Relaxed structures: SrZrO3/BaTiO3 on NdScO3(001)

Each layer is strained to the substrate's lattice, and an alloy is one ordered cell. In a superlattice, the layers' middles were held while the interfaces relaxed.

A superlattice of the two layers (Ba11O72Sr13Ti11Zr13), relaxed in r2SCAN:
120
Lattice="5.683 0 0 0 5.683 0 0 0 49.0317" pbc="T T T"
Ba 2.843 0.03 1.996
O 2.793 2.816 2.024
Ba 5.674 2.879 1.996
O 0.052 5.663 1.988
Ti 0.01 0.122 3.943
O 1.396 1.371 3.99
O 4.29 1.365 3.957
Ti 2.834 2.963 4.001
O 1.447 4.211 3.992
O 4.231 4.204 3.96
Ba 2.845 0.024 5.984
O 2.848 2.824 5.974
Ba 5.68 2.862 5.983
O 5.677 5.668 5.981
Ti 0 0 7.954
O 1.42 1.421 7.952
O 4.262 1.42 7.955
Ti 2.841 2.841 7.954
O 1.421 4.263 7.952
O 4.263 4.262 7.955
O 0.002 0 9.942
Ba 2.842 0 9.942
Ba 0 2.841 9.942
O 2.839 2.842 9.942
Ti 0 0 11.93
O 1.42 1.421 11.932
O 4.262 1.42 11.929
Ti 2.841 2.841 11.93
O 1.421 4.263 11.932
O 4.263 4.262 11.929
Ba 2.841 0 13.919
O 5.681 0 13.919
Ba 0 2.842 13.919
O 2.844 2.841 13.919
O 1.359 1.394 15.909
O 4.204 1.449 15.92
Ti 2.959 2.842 15.914
O 4.205 4.235 15.917
O 1.361 4.291 15.905
Ti 0.119 5.682 15.911
Ba 2.883 0.001 17.89
Ba 0.045 2.844 17.894
O 2.786 2.846 17.891
O 5.664 5.676 17.902
Ti 0.116 0.007 19.895
O 1.387 1.374 19.929
O 4.216 1.454 19.852
Ti 2.969 2.844 19.892
O 1.372 4.3 19.944
O 4.181 4.258 19.883
Sr 2.905 0.033 21.76
O 5.524 0.009 21.834
O 2.889 2.78 21.838
Ba 0.029 2.86 21.833
O 1.766 4.598 23.735
O 1.112 1.728 23.943
Zr 2.827 2.83 23.979
Zr 0.033 5.66 23.976
O 3.979 1.128 24.093
O 4.551 3.975 24.197
Sr 2.854 5.553 26.014
O 0.298 0.027 26.062
Sr 5.681 2.698 26.075
O 2.553 2.951 26.063
O 3.972 1.127 27.865
O 4.572 3.956 27.932
Zr 2.854 2.849 28.153
Zr 5.677 5.682 28.152
O 1.14 1.705 28.396
O 1.711 4.548 28.414
Sr 2.822 0.164 30.229
O 3.197 2.745 30.237
Sr 0.023 3.004 30.227
O 5.328 5.607 30.237
O 1.14 1.701 32.037
O 1.701 4.543 32.037
Zr 0 0 32.318
Zr 2.841 2.841 32.318
O 3.982 1.14 32.6
O 4.543 3.982 32.6
O 0.36 0.088 34.408
Sr 5.661 2.677 34.408
O 2.481 2.93 34.408
Sr 2.863 5.518 34.408
O 3.982 1.14 36.215
O 4.543 3.982 36.215
Zr 0 0 36.497
Zr 2.841 2.841 36.497
O 1.14 1.701 36.778
O 1.701 4.543 36.778
Sr 2.82 0.165 38.586
O 3.202 2.753 38.586
Sr 0.022 3.006 38.586
O 5.323 5.595 38.586
O 1.139 1.701 40.399
O 1.702 4.544 40.396
Zr 5.679 0 40.67
Zr 2.845 2.842 40.664
O 3.977 1.135 40.948
O 4.548 3.976 40.946
O 0.335 0.076 42.765
Sr 5.661 2.68 42.772
O 2.502 2.925 42.752
Sr 2.86 5.521 42.769
O 3.961 1.112 44.627
O 4.562 3.961 44.641
Zr 2.819 2.823 44.828
Zr 0.02 5.668 44.848
O 1.078 1.756 45.06
O 1.754 4.593 45.072
O 3.084 2.776 46.903
Sr 2.853 0.055 46.996
Sr 5.656 2.895 46.994
O 5.469 5.655 46.966
O 1.401 1.348 48.814
O 1.352 4.284 48.807
Ti 5.651 0.023 48.896
O 4.346 1.408 49.014
Zr 2.835 2.861 48.952
O 4.276 4.339 49.003
